Relaxed structures from a DFT study of Ti on Si's site at the C core of the basal 30° Shockley partial in SiC (P63mc)

They can include metastable forms and reference structures, such as a clean host or a free molecule. Learned potentials proposed many of the starting structures, and made any amorphous part.

The defect in the dipole's cell (C448Si447Ti), relaxed in r2SCAN:
896
Lattice="19.1785 -20.1684 -0.681 18.2296 20.1684 0.7312 0 0 12.3107" pbc="T T T"
Si 20.819 -2.2 0.134
C 15.396 -0.334 0.09
Ti 11.853 0.3 0.055
C 17.269 -17.957 0.191
Si 20.833 -17.332 0.194
C 20.885 -15.441 0.248
C 20.898 -5.354 0.243
Si 19.107 -4.73 0.231
C 19.054 -2.835 0.161
C 24.433 -2.799 0.185
Si 15.492 -2.225 0.198
Si 26.209 -2.137 0.197
C 15.552 -15.436 0.286
Si 19.112 -14.809 0.26
C 19.14 -12.914 0.291
C 24.498 -12.923 0.313
Si 15.585 -12.29 0.326
Si 20.924 -12.289 0.291
C 15.593 -10.407 0.327
C 20.932 -10.398 0.303
Si 17.37 -9.774 0.303
Si 22.713 -9.761 0.323
C 17.364 -7.882 0.286
C 22.707 -7.86 0.317
Si 15.584 -7.266 0.302
Si 20.919 -7.244 0.284
C 15.565 -5.381 0.276
Si 13.785 -4.764 0.318
Si 24.474 -4.695 0.278
C 13.745 -2.874 0.286
C 13.805 -12.906 0.365
Si 26.286 -12.301 0.358
C 10.257 -10.393 0.429
C 26.286 -10.398 0.383
Si 12.037 -9.779 0.378
Si 28.07 -9.764 0.449
C 12.034 -7.898 0.36
Si 10.253 -7.292 0.422
Si 26.285 -7.209 0.391
C 10.249 -5.42 0.428
C 26.281 -5.298 0.358
Si 10.248 -2.35 0.358
C 28.066 -7.852 0.476
Si 8.476 -4.795 0.503
Si 29.895 -4.697 0.543
C 8.479 -2.922 0.546
C 31.673 -5.349 0.596
C 29.94 -2.8 0.603
Si 8.638 0.254 0.601
C 3.22 -2.844 0.667
Si 4.998 -2.221 0.652
Si 31.754 -2.191 0.689
C 5.072 -0.326 0.749
C 31.88 -0.297 0.836
Si 3.323 0.314 0.777
Si 35.421 0.321 0.837
Si 30.142 0.344 0.91
C 3.423 2.204 0.872
Si 7.043 2.795 0.934
C 8.841 2.123 0.978
C 30.202 2.242 1.025
Si 33.739 2.845 0.961
C 7.084 4.692 0.992
Si 5.298 5.342 0.963
Si 28.48 2.971 1.142
Si 10.69 5.308 1.114
Si 32.017 5.373 1.07
C 10.687 7.22 1.12
C 28.49 4.826 1.164
Si 26.709 5.419 1.241
C 26.708 7.296 1.233
Si 12.471 7.858 1.202
Si 28.487 7.902 1.174
C 12.464 9.758 1.213
Si 24.926 10.398 1.229
C 24.929 12.279 1.226
Si 12.473 12.925 1.247
C 24.998 2.252 1.315
Si 12.516 2.808 1.342
C 12.495 4.702 1.253
C 23.181 4.752 1.322
Si 16.075 5.349 1.322
Si 21.403 5.372 1.341
C 16.051 7.246 1.28
C 21.383 7.264 1.308
Si 17.827 7.876 1.302
Si 23.153 7.896 1.284
C 17.818 9.766 1.291
C 23.149 9.776 1.267
Si 14.249 10.392 1.259
Si 19.596 10.399 1.292
C 14.253 12.293 1.281
C 19.604 12.293 1.3
Si 17.828 12.916 1.308
Si 23.159 12.908 1.272
C 17.853 14.805 1.339
C 23.175 14.792 1.303
Si 16.081 15.439 1.338
Si 21.41 15.431 1.338
Si 25.074 0.353 1.437
C 14.327 2.181 1.412
C 19.705 2.215 1.427
Si 17.916 2.836 1.424
Si 23.223 2.864 1.371
C 17.864 4.725 1.355
C 16.133 17.334 1.4
Si 17.922 17.964 1.417
C 23.343 -0.297 1.526
Si 19.808 0.32 1.535
C 18.002 19.859 1.495
C 18.061 -0.324 1.576
Si 14.452 0.279 1.613
C 19.93 -17.959 1.719
Si 18.166 -17.329 1.739
C 16.396 -2.851 1.737
C 21.731 -2.823 1.696
Si 18.152 -2.212 1.688
Si 23.502 -2.181 1.689
C 18.214 -15.44 1.793
Si 16.446 -14.807 1.824
Si 21.79 -14.814 1.797
C 21.817 -12.915 1.828
Si 18.251 -12.291 1.835
Si 23.604 -12.291 1.85
C 18.26 -10.404 1.84
Si 20.039 -9.768 1.839
C 14.697 -7.886 1.85
C 20.032 -7.873 1.825
Si 18.249 -7.255 1.818
C 18.228 -5.367 1.783
C 23.582 -5.333 1.819
Si 16.443 -4.744 1.797
Si 21.783 -4.718 1.776
C 27.207 -2.72 1.816
Si 12.842 -2.266 1.84
C 12.712 -0.424 1.799
C 16.471 -12.915 1.855
Si 12.924 -12.278 1.915
C 12.928 -10.401 1.909
C 23.609 -10.394 1.868
Si 14.703 -9.776 1.869
Si 25.392 -9.756 1.913
C 25.388 -7.845 1.919
Si 12.915 -7.273 1.888
Si 23.598 -7.229 1.861
C 12.898 -5.389 1.875
Si 27.191 -4.653 1.903
Si 9.364 -9.778 1.978
C 9.362 -7.903 1.966
Si 7.589 -7.281 2.027
Si 28.965 -7.221 2.032
Si 11.115 -4.772 1.954
C 11.071 -2.853 1.966
C 7.596 -5.407 2.052
C 28.976 -5.316 2.05
Si 5.838 -4.752 2.109
Si 7.664 -2.264 2.124
Si 29.052 -2.159 2.144
Si 32.582 -4.721 2.159
C 5.875 -2.857 2.167
C 32.633 -2.824 2.227
Si 2.348 -2.208 2.217
C 7.821 -0.368 2.201
Si 34.432 -2.201 2.266
C 2.419 -0.313 2.294
Si 0.666 0.319 2.316
Si 6.021 0.289 2.28
Si 27.635 0.55 2.347
C 34.521 -0.306 2.365
Si 32.762 0.329 2.402
C 6.122 2.177 2.442
Si 4.341 2.822 2.428
C 29.274 -0.293 2.454
C 32.845 2.219 2.495
C 4.392 4.715 2.486
Si 9.777 2.727 2.612
Si 31.092 2.86 2.566
C 9.789 4.647 2.618
C 31.125 4.749 2.615
Si 7.998 5.313 2.555
C 8.006 7.225 2.581
Si 9.791 7.854 2.65
C 27.62 2.368 2.705
Si 29.37 5.417 2.695
C 29.376 7.294 2.705
C 9.786 9.759 2.677
Si 11.569 10.396 2.743
Si 25.851 2.917 2.825
C 25.827 4.791 2.798
Si 13.395 5.336 2.795
Si 24.054 5.396 2.844
C 13.375 7.236 2.757
C 18.72 7.255 2.848
C 24.042 7.281 2.821
Si 15.154 7.868 2.807
Si 20.493 7.884 2.845
Si 25.817 7.902 2.778
C 15.144 9.761 2.804
C 20.486 9.77 2.829
C 25.815 9.776 2.761
Si 16.926 10.395 2.827
Si 22.262 10.402 2.81
C 11.569 12.303 2.77
C 16.932 12.292 2.842
C 22.268 12.29 2.813
Si 15.153 12.916 2.83
Si 20.496 12.915 2.84
C 11.604 2.125 2.88
C 22.356 2.23 2.929
Si 15.234 2.819 2.943
C 15.188 4.711 2.861
C 20.526 4.736 2.892
Si 18.744 5.36 2.887
C 15.179 14.809 2.862
C 20.517 14.802 2.871
Si 18.75 15.436 2.888
C 18.795 17.33 2.946
C 26.055 -0.247 2.99
Si 22.447 0.335 3.046
C 17.035 2.203 2.971
Si 20.576 2.847 2.951
C 15.418 -0.341 3.142
C 20.701 -0.312 3.093
Si 17.156 0.307 3.092
C 19.053 -2.835 3.241
Si 20.816 -2.2 3.214
C 17.269 -17.957 3.268
Si 20.834 -17.333 3.27
C 20.886 -15.442 3.326
Si 19.112 -14.81 3.337
C 20.897 -5.354 3.322
Si 19.106 -4.73 3.31
C 24.449 -2.787 3.262
Si 15.496 -2.231 3.267
Si 26.237 -2.117 3.28
Si 11.807 0.234 3.314
C 15.552 -15.435 3.363
C 13.806 -12.906 3.443
C 19.14 -12.914 3.369
C 24.498 -12.922 3.39
Si 15.585 -12.291 3.402
Si 20.924 -12.29 3.369
C 15.593 -10.407 3.402
C 20.932 -10.398 3.38
Si 17.37 -9.775 3.38
Si 22.713 -9.762 3.401
C 12.034 -7.898 3.438
C 17.365 -7.884 3.362
C 22.706 -7.862 3.395
Si 15.586 -7.268 3.379
Si 20.919 -7.245 3.363
C 15.569 -5.386 3.351
C 26.283 -5.298 3.434
Si 13.789 -4.775 3.397
Si 24.48 -4.689 3.355
C 13.755 -2.896 3.357
C 10.256 -10.392 3.508
C 26.287 -10.401 3.46
Si 12.037 -9.779 3.455
Si 28.07 -9.765 3.526
Si 10.253 -7.293 3.491
Si 26.285 -7.209 3.468
C 10.248 -5.424 3.501
C 28.067 -7.853 3.553
Si 8.477 -4.795 3.59
Si 29.894 -4.698 3.625
Si 10.232 -2.324 3.607
C 31.673 -5.349 3.674
C 8.475 -2.92 3.652
C 3.22 -2.844 3.739
C 29.936 -2.802 3.693
Si 4.999 -2.221 3.723
Si 31.749 -2.187 3.774
C 5.081 -0.326 3.794
Si 3.327 0.313 3.835
Si 8.598 0.261 3.844
C 31.86 -0.293 3.933
Si 35.423 0.321 3.915
C 3.426 2.203 3.947
Si 30.102 0.352 4.005
Si 7.035 2.804 4.02
Si 33.739 2.845 4.038
Si 5.298 5.345 4.041
C 8.811 2.139 4.08
C 30.205 2.24 4.109
C 7.081 4.697 4.072
Si 32.018 5.373 4.147
Si 7.11 7.863 4.116
C 10.222 -0.512 4.167
Si 28.474 2.927 4.229
C 28.485 4.802 4.245
Si 10.698 5.298 4.19
C 10.69 7.214 4.196
C 12.501 4.687 4.32
Si 26.711 5.414 4.319
C 26.709 7.293 4.31
Si 12.472 7.856 4.279
Si 28.486 7.904 4.252
C 12.464 9.756 4.291
C 23.149 9.776 4.344
Si 14.248 10.391 4.337
Si 24.926 10.398 4.307
C 24.929 12.279 4.304
Si 12.472 12.925 4.324
Si 23.159 12.908 4.348
C 24.998 2.261 4.389
Si 12.536 2.792 4.414
Si 23.224 2.866 4.446
C 17.863 4.724 4.433
C 23.181 4.753 4.399
Si 16.075 5.347 4.4
Si 21.404 5.373 4.418
C 16.051 7.245 4.357
C 21.383 7.265 4.386
Si 17.827 7.875 4.379
Si 23.153 7.896 4.361
C 17.818 9.765 4.369
Si 19.596 10.399 4.37
C 14.253 12.292 4.358
C 19.604 12.292 4.378
Si 17.828 12.915 4.386
C 17.853 14.805 4.418
C 23.174 14.792 4.377
Si 16.082 15.439 4.416
Si 21.41 15.431 4.414
Si 25.114 0.37 4.497
C 14.356 2.187 4.489
C 19.703 2.215 4.505
Si 17.914 2.834 4.502
C 16.133 17.334 4.477
Si 17.923 17.964 4.495
C 23.365 -0.289 4.587
Si 19.801 0.319 4.615
C 18.003 19.859 4.574
C 18.048 -0.322 4.658
Si 14.541 0.291 4.667
C 19.933 -17.96 4.797
Si 18.166 -17.33 4.816
C 16.39 -2.848 4.818
C 21.736 -2.82 4.771
Si 18.148 -2.211 4.768
Si 23.507 -2.173 4.762
C 12.854 -0.373 4.777
C 18.215 -15.441 4.871
Si 16.445 -14.807 4.902
Si 21.788 -14.811 4.875
C 16.47 -12.914 4.933
C 21.816 -12.913 4.906
Si 18.251 -12.291 4.913
Si 23.605 -12.292 4.928
C 18.26 -10.403 4.919
C 23.609 -10.395 4.946
Si 14.708 -9.781 4.947
Si 20.038 -9.769 4.916
C 14.707 -7.899 4.928
C 20.031 -7.873 4.903
Si 18.248 -7.255 4.896
Si 23.598 -7.229 4.937
C 18.225 -5.367 4.861
C 23.584 -5.334 4.894
Si 16.44 -4.742 4.875
Si 21.786 -4.716 4.852
C 27.198 -2.73 4.897
Si 12.88 -2.27 4.893
Si 12.924 -12.277 4.992
C 12.929 -10.4 4.987
Si 25.393 -9.757 4.99
C 9.364 -7.894 5.046
C 25.388 -7.845 4.996
Si 12.93 -7.294 4.967
C 12.928 -5.429 4.954
Si 11.156 -4.843 5.025
Si 27.189 -4.656 4.981
C 11.17 -3.013 5.031
Si 9.365 -9.774 5.056
Si 7.588 -7.28 5.105
Si 28.965 -7.223 5.11
C 7.59 -5.407 5.131
C 28.974 -5.32 5.129
Si 5.829 -4.756 5.187
Si 32.583 -4.722 5.236
C 5.844 -2.869 5.246
Si 7.604 -2.252 5.204
Si 29.023 -2.147 5.222
C 32.637 -2.827 5.303
Si 2.355 -2.208 5.295
Si 34.434 -2.201 5.342
C 7.616 -0.357 5.298
C 2.438 -0.313 5.37
C 34.527 -0.306 5.44
Si 0.674 0.318 5.393
Si 5.929 0.304 5.369
C 29.162 -0.262 5.515
Si 32.774 0.331 5.471
C 6.1 2.19 5.522
Si 4.332 2.833 5.508
C 32.848 2.22 5.573
Si 31.096 2.863 5.64
C 4.387 4.722 5.564
Si 8.001 5.313 5.632
Si 9.799 2.742 5.681
C 9.796 4.655 5.696
C 31.126 4.75 5.692
C 8.007 7.225 5.66
Si 9.792 7.852 5.726
C 27.591 2.372 5.778
Si 29.371 5.419 5.764
C 13.373 7.23 5.833
C 29.377 7.295 5.779
C 9.786 9.758 5.754
C 25.815 9.777 5.838
Si 11.569 10.396 5.82
C 11.569 12.303 5.848
C 10.245 -0.518 5.906
C 11.637 2.154 5.946
Si 25.837 2.928 5.9
C 15.189 4.712 5.942
C 25.821 4.797 5.878
Si 13.392 5.326 5.872
Si 24.05 5.4 5.922
C 18.721 7.255 5.925
C 24.041 7.284 5.899
Si 15.153 7.866 5.884
Si 20.494 7.884 5.922
Si 25.817 7.903 5.855
C 15.143 9.759 5.882
C 20.486 9.771 5.907
Si 16.925 10.394 5.905
Si 22.262 10.402 5.888
C 16.932 12.291 5.919
C 22.269 12.292 5.891
Si 15.153 12.916 5.907
Si 20.496 12.915 5.918
C 15.18 14.808 5.939
C 20.519 14.803 5.949
C 25.948 -0.284 6.046
C 22.36 2.23 6.006
Si 15.236 2.822 6.025
Si 20.579 2.847 6.028
C 20.528 4.736 5.969
Si 18.746 5.36 5.964
Si 18.751 15.437 5.966
C 18.799 17.332 6.024
Si 22.46 0.335 6.114
Si 27.59 0.554 6.142
C 17.035 2.205 6.054
C 15.402 -0.334 6.245
C 20.712 -0.312 6.166
Si 11.87 0.264 6.207
Si 17.15 0.309 6.187
C 17.269 -17.957 6.346
Si 20.833 -17.332 6.349
C 19.056 -2.835 6.316
C 24.433 -2.799 6.341
Si 20.82 -2.2 6.29
C 15.552 -15.436 6.441
C 20.886 -15.442 6.403
Si 19.112 -14.809 6.415
C 19.14 -12.914 6.446
Si 20.924 -12.289 6.446
C 17.363 -7.882 6.442
Si 20.919 -7.244 6.44
C 15.565 -5.38 6.431
C 20.899 -5.354 6.399
Si 19.108 -4.73 6.387
Si 24.474 -4.695 6.434
C 13.747 -2.869 6.442
Si 15.496 -2.223 6.354
Si 26.209 -2.136 6.352
C 13.805 -12.906 6.521
C 24.5 -12.924 6.468
Si 15.585 -12.29 6.481
C 15.593 -10.407 6.482
C 20.932 -10.398 6.458
C 26.287 -10.4 6.537
Si 12.036 -9.779 6.534
Si 17.369 -9.774 6.459
Si 22.713 -9.761 6.478
C 12.032 -7.898 6.517
C 22.707 -7.86 6.472
Si 15.584 -7.265 6.457
Si 26.285 -7.209 6.546
C 26.281 -5.298 6.513
Si 13.784 -4.762 6.474
Si 10.252 -2.319 6.501
C 10.256 -10.394 6.585
Si 28.07 -9.765 6.603
C 28.066 -7.853 6.63
Si 10.253 -7.289 6.578
C 10.25 -5.416 6.584
Si 8.48 -4.786 6.657
Si 29.895 -4.697 6.698
C 8.488 -2.906 6.697
Si 8.668 0.249 6.748
C 31.673 -5.349 6.751
C 3.221 -2.844 6.823
C 29.94 -2.8 6.758
Si 4.999 -2.221 6.808
Si 31.754 -2.191 6.845
C 5.074 -0.326 6.905
Si 3.325 0.313 6.933
C 31.88 -0.297 6.992
Si 35.42 0.321 6.992
C 3.424 2.203 7.027
Si 30.142 0.344 7.065
C 8.846 2.118 7.139
Si 7.048 2.79 7.089
Si 33.739 2.845 7.116
C 7.088 4.688 7.148
Si 5.301 5.34 7.117
C 30.202 2.242 7.181
Si 32.017 5.373 7.225
Si 7.11 7.864 7.193
Si 28.48 2.971 7.298
C 28.49 4.826 7.319
Si 10.697 5.302 7.271
C 10.689 7.216 7.275
Si 28.487 7.902 7.329
C 12.497 4.688 7.404
Si 26.709 5.419 7.396
C 16.053 7.247 7.434
C 26.708 7.296 7.388
Si 12.472 7.858 7.355
Si 23.153 7.896 7.44
C 12.464 9.758 7.367
C 17.818 9.766 7.446
C 23.149 9.776 7.422
Si 14.249 10.392 7.414
Si 19.597 10.399 7.447
Si 24.926 10.398 7.385
C 14.253 12.293 7.436
C 24.929 12.28 7.382
Si 12.472 12.925 7.402
Si 23.159 12.908 7.428
C 24.998 2.252 7.471
Si 12.524 2.79 7.497
Si 23.223 2.865 7.527
C 17.865 4.726 7.51
C 23.181 4.753 7.477
Si 16.078 5.35 7.477
Si 21.403 5.372 7.497
C 21.383 7.264 7.464
Si 17.828 7.876 7.457
C 19.604 12.293 7.455
Si 17.828 12.916 7.463
C 17.853 14.805 7.495
C 23.175 14.792 7.459
Si 16.081 15.439 7.493
Si 21.411 15.431 7.494
Si 25.074 0.353 7.593
C 14.341 2.19 7.572
C 19.707 2.216 7.582
Si 17.918 2.837 7.579
C 16.132 17.334 7.555
Si 17.922 17.964 7.572
C 18.067 -0.323 7.729
C 23.344 -0.297 7.682
Si 19.812 0.32 7.689
C 18.002 19.859 7.65
Si 18.154 -2.212 7.843
Si 23.502 -2.181 7.845
C 12.663 -0.351 7.845
Si 14.456 0.298 7.754
C 19.93 -17.959 7.874
Si 18.165 -17.329 7.894
C 18.214 -15.44 7.948
C 18.228 -5.367 7.938
Si 21.783 -4.718 7.932
C 16.399 -2.85 7.891
C 21.732 -2.822 7.852
Si 16.446 -14.806 7.979
Si 21.79 -14.814 7.951
C 16.471 -12.914 8.011
C 21.817 -12.915 7.983
Si 18.251 -12.291 7.99
Si 23.604 -12.291 8.004
C 18.26 -10.403 7.996
C 23.609 -10.394 8.023
Si 14.703 -9.775 8.024
Si 20.039 -9.768 7.994
C 14.695 -7.885 8.005
C 20.032 -7.872 7.98
Si 12.913 -7.271 8.042
Si 18.249 -7.255 7.973
Si 23.598 -7.229 8.016
C 12.895 -5.386 8.028
C 23.583 -5.333 7.975
Si 16.444 -4.743 7.951
C 27.207 -2.72 7.971
Si 12.833 -2.236 7.971
Si 12.924 -12.278 8.071
C 12.928 -10.401 8.064
Si 9.364 -9.777 8.133
Si 25.393 -9.756 8.067
C 9.362 -7.901 8.121
C 25.388 -7.845 8.074
Si 11.116 -4.761 8.106
Si 27.191 -4.653 8.058
C 11.07 -2.832 8.115
Si 7.59 -7.276 8.181
Si 28.965 -7.221 8.187
C 7.599 -5.399 8.206
C 28.976 -5.316 8.205
Si 5.84 -4.749 8.264
Si 32.582 -4.721 8.314
C 5.879 -2.854 8.322
Si 7.668 -2.257 8.278
Si 29.052 -2.159 8.299
C 32.632 -2.824 8.382
Si 2.348 -2.208 8.372
Si 34.432 -2.201 8.421
C 7.831 -0.363 8.354
C 2.418 -0.313 8.448
Si 6.025 0.29 8.433
C 34.521 -0.306 8.52
Si 0.666 0.319 8.471
Si 27.636 0.55 8.503
C 29.274 -0.293 8.61
Si 32.762 0.329 8.557
C 6.123 2.178 8.597
Si 4.341 2.822 8.582
C 4.391 4.715 8.64
C 32.845 2.219 8.651
Si 31.092 2.86 8.721
Si 7.998 5.315 8.71
C 8.006 7.227 8.737
Si 9.778 2.735 8.766
C 9.789 4.653 8.774
C 31.125 4.749 8.77
Si 9.791 7.856 8.803
C 9.786 9.761 8.831
C 27.62 2.369 8.861
Si 13.397 5.343 8.941
Si 29.37 5.417 8.85
C 13.376 7.242 8.907
C 29.376 7.294 8.86
Si 25.817 7.902 8.933
C 25.815 9.776 8.916
Si 11.569 10.396 8.897
C 11.569 12.303 8.925
C 11.605 2.142 9.036
Si 25.851 2.917 8.98
C 15.19 4.717 9.016
C 20.526 4.736 9.047
C 25.827 4.791 8.954
Si 18.745 5.361 9.043
Si 24.054 5.396 9
C 18.72 7.255 9.003
C 24.042 7.281 8.976
Si 15.155 7.87 8.961
Si 20.493 7.884 9
C 15.145 9.762 8.959
C 20.486 9.77 8.985
Si 16.926 10.396 8.983
Si 22.262 10.402 8.966
C 16.932 12.293 8.997
C 22.268 12.291 8.968
Si 15.153 12.917 8.985
Si 20.495 12.915 8.995
C 15.179 14.809 9.017
C 20.517 14.802 9.027
Si 18.749 15.436 9.043
C 26.055 -0.247 9.146
C 17.038 2.206 9.127
C 22.356 2.23 9.085
Si 15.238 2.826 9.099
Si 20.576 2.847 9.107
C 18.795 17.33 9.101
C 20.702 -0.311 9.249
Si 17.159 0.31 9.24
Si 22.447 0.335 9.202
C 15.42 -0.336 9.28
C 17.269 -17.957 9.424
Si 20.834 -17.332 9.425
C 19.053 -2.835 9.397
C 24.449 -2.786 9.417
Si 15.496 -2.226 9.417
Si 20.817 -2.199 9.37
Si 26.237 -2.117 9.436
Si 11.804 0.261 9.442
C 15.552 -15.435 9.518
C 20.886 -15.441 9.481
Si 19.112 -14.809 9.492
C 19.14 -12.914 9.524
C 24.496 -12.919 9.545
Si 20.924 -12.289 9.524
C 20.932 -10.398 9.535
Si 17.37 -9.774 9.535
C 17.364 -7.882 9.517
Si 15.585 -7.266 9.534
Si 20.919 -7.244 9.518
C 15.567 -5.382 9.505
C 20.897 -5.354 9.478
Si 13.787 -4.768 9.543
Si 19.106 -4.73 9.466
Si 24.48 -4.689 9.511
C 13.749 -2.881 9.492
C 13.806 -12.906 9.598
Si 15.585 -12.29 9.557
Si 26.285 -12.3 9.589
C 15.593 -10.406 9.557
C 26.286 -10.397 9.614
Si 12.037 -9.778 9.61
Si 22.713 -9.762 9.556
C 12.033 -7.897 9.593
C 22.706 -7.861 9.55
Si 10.253 -7.29 9.645
Si 26.285 -7.209 9.623
C 26.283 -5.298 9.589
C 10.256 -10.392 9.663
Si 28.07 -9.763 9.681
C 28.067 -7.852 9.708
C 10.249 -5.419 9.653
Si 8.479 -4.789 9.746
C 31.673 -5.349 9.829
Si 29.894 -4.699 9.78
C 8.48 -2.911 9.81
C 29.936 -2.802 9.848
Si 10.237 -2.316 9.764
C 3.221 -2.843 9.894
Si 5 -2.22 9.877
Si 31.749 -2.187 9.929
C 5.079 -0.325 9.946
Si 3.326 0.313 9.988
Si 8.593 0.275 10
C 31.86 -0.293 10.088
Si 35.422 0.321 10.07
C 3.425 2.204 10.101
Si 30.102 0.352 10.16
C 8.806 2.153 10.233
Si 7.03 2.811 10.173
Si 33.739 2.845 10.193
C 7.076 4.703 10.226
Si 5.295 5.348 10.195
C 10.228 -0.493 10.329
C 30.205 2.24 10.265
Si 10.694 5.313 10.344
Si 32.018 5.373 10.302
Si 28.474 2.927 10.384
C 28.485 4.802 10.401
C 10.688 7.224 10.35
Si 12.473 7.859 10.432
Si 28.487 7.905 10.407
C 12.465 9.758 10.446
C 24.998 2.261 10.545
C 12.505 4.717 10.464
Si 26.712 5.414 10.474
C 16.05 7.246 10.513
C 21.383 7.265 10.541
C 26.709 7.293 10.466
Si 17.827 7.876 10.535
Si 23.153 7.896 10.517
C 17.818 9.766 10.524
C 23.149 9.776 10.499
Si 14.249 10.393 10.492
Si 19.597 10.399 10.525
Si 24.926 10.399 10.462
C 14.253 12.293 10.514
C 19.604 12.293 10.533
C 24.929 12.281 10.458
Si 12.472 12.925 10.48
Si 17.828 12.916 10.541
Si 23.159 12.909 10.503
C 23.175 14.793 10.531
C 14.35 2.194 10.641
Si 12.528 2.831 10.555
Si 23.224 2.866 10.602
C 17.863 4.725 10.589
C 23.181 4.754 10.554
Si 16.074 5.349 10.556
Si 21.404 5.373 10.574
C 17.853 14.805 10.573
Si 16.082 15.439 10.571
Si 21.411 15.432 10.569
C 16.133 17.334 10.632
C 23.364 -0.289 10.742
Si 25.113 0.37 10.653
C 19.703 2.215 10.661
Si 17.914 2.835 10.658
Si 17.923 17.964 10.65
C 18.003 19.859 10.729
C 12.89 -0.405 10.825
C 18.044 -0.321 10.811
Si 14.553 0.295 10.809
Si 19.799 0.319 10.77
C 21.735 -2.82 10.926
Si 18.145 -2.21 10.922
Si 23.507 -2.173 10.917
C 19.932 -17.96 10.952
Si 18.166 -17.33 10.971
C 18.215 -15.44 11.026
Si 21.786 -14.809 11.03
C 18.224 -5.366 11.016
C 23.584 -5.334 11.049
Si 16.438 -4.741 11.03
Si 21.785 -4.716 11.008
C 16.386 -2.846 10.97
Si 12.878 -2.279 11.043
Si 16.445 -14.807 11.057
C 16.47 -12.914 11.089
C 21.815 -12.912 11.061
Si 12.924 -12.277 11.147
Si 18.251 -12.291 11.068
Si 23.604 -12.291 11.083
C 12.929 -10.4 11.141
C 18.26 -10.403 11.074
C 23.609 -10.394 11.102
Si 14.708 -9.78 11.102
Si 20.038 -9.768 11.072
Si 25.393 -9.756 11.145
C 14.707 -7.898 11.082
C 20.03 -7.872 11.058
Si 12.931 -7.292 11.12
Si 18.247 -7.254 11.051
Si 23.598 -7.229 11.092
C 12.93 -5.425 11.105
Si 27.189 -4.656 11.137
C 27.198 -2.73 11.052
Si 9.365 -9.773 11.211
C 9.365 -7.894 11.199
C 25.388 -7.844 11.152
Si 11.155 -4.845 11.179
C 11.169 -3.016 11.186
Si 7.588 -7.28 11.259
Si 28.965 -7.223 11.266
C 7.59 -5.407 11.284
C 28.974 -5.32 11.284
Si 5.829 -4.755 11.341
Si 32.583 -4.722 11.391
C 5.846 -2.868 11.4
Si 2.355 -2.208 11.449
Si 7.605 -2.25 11.362
Si 29.023 -2.147 11.378
C 7.606 -0.351 11.448
C 32.637 -2.827 11.458
Si 34.434 -2.201 11.498
C 2.437 -0.312 11.525
Si 0.674 0.318 11.548
Si 5.92 0.309 11.521
C 34.527 -0.306 11.595
Si 32.774 0.331 11.626
C 29.162 -0.262 11.671
C 6.096 2.194 11.676
C 32.848 2.22 11.728
Si 4.329 2.836 11.663
C 4.385 4.724 11.719
Si 9.778 2.783 11.827
Si 31.096 2.863 11.796
C 9.774 4.687 11.849
C 31.126 4.751 11.847
Si 7.99 5.33 11.787
C 8 7.237 11.815
C 27.591 2.372 11.934
Si 29.371 5.419 11.919
C 29.377 7.295 11.934
Si 9.789 7.857 11.882
C 9.786 9.761 11.91
C 25.821 4.797 12.033
Si 13.392 5.335 12.025
C 13.373 7.236 11.989
Si 15.153 7.868 12.04
Si 25.817 7.903 12.01
C 15.144 9.761 12.037
C 25.816 9.778 11.993
Si 11.569 10.396 11.976
Si 22.262 10.403 12.043
C 11.569 12.303 12.004
C 22.269 12.292 12.046
C 10.165 -0.576 12.067
C 11.595 2.292 12.065
Si 25.837 2.928 12.055
C 15.186 4.712 12.098
C 20.527 4.735 12.125
Si 18.745 5.36 12.12
Si 24.05 5.4 12.077
C 18.721 7.255 12.081
C 24.041 7.284 12.054
Si 20.493 7.884 12.078
C 20.486 9.771 12.062
Si 16.926 10.395 12.061
C 16.932 12.292 12.075
Si 15.153 12.916 12.062
Si 20.496 12.916 12.073
C 15.18 14.808 12.094
C 20.519 14.803 12.104
Si 18.751 15.437 12.121
C 25.948 -0.285 12.202
C 17.032 2.204 12.21
C 22.36 2.23 12.162
Si 15.23 2.82 12.179
Si 20.578 2.847 12.184
C 18.799 17.332 12.179
C 20.709 -0.312 12.321
Si 17.146 0.309 12.343
Si 22.458 0.335 12.269
Si 27.59 0.554 12.297
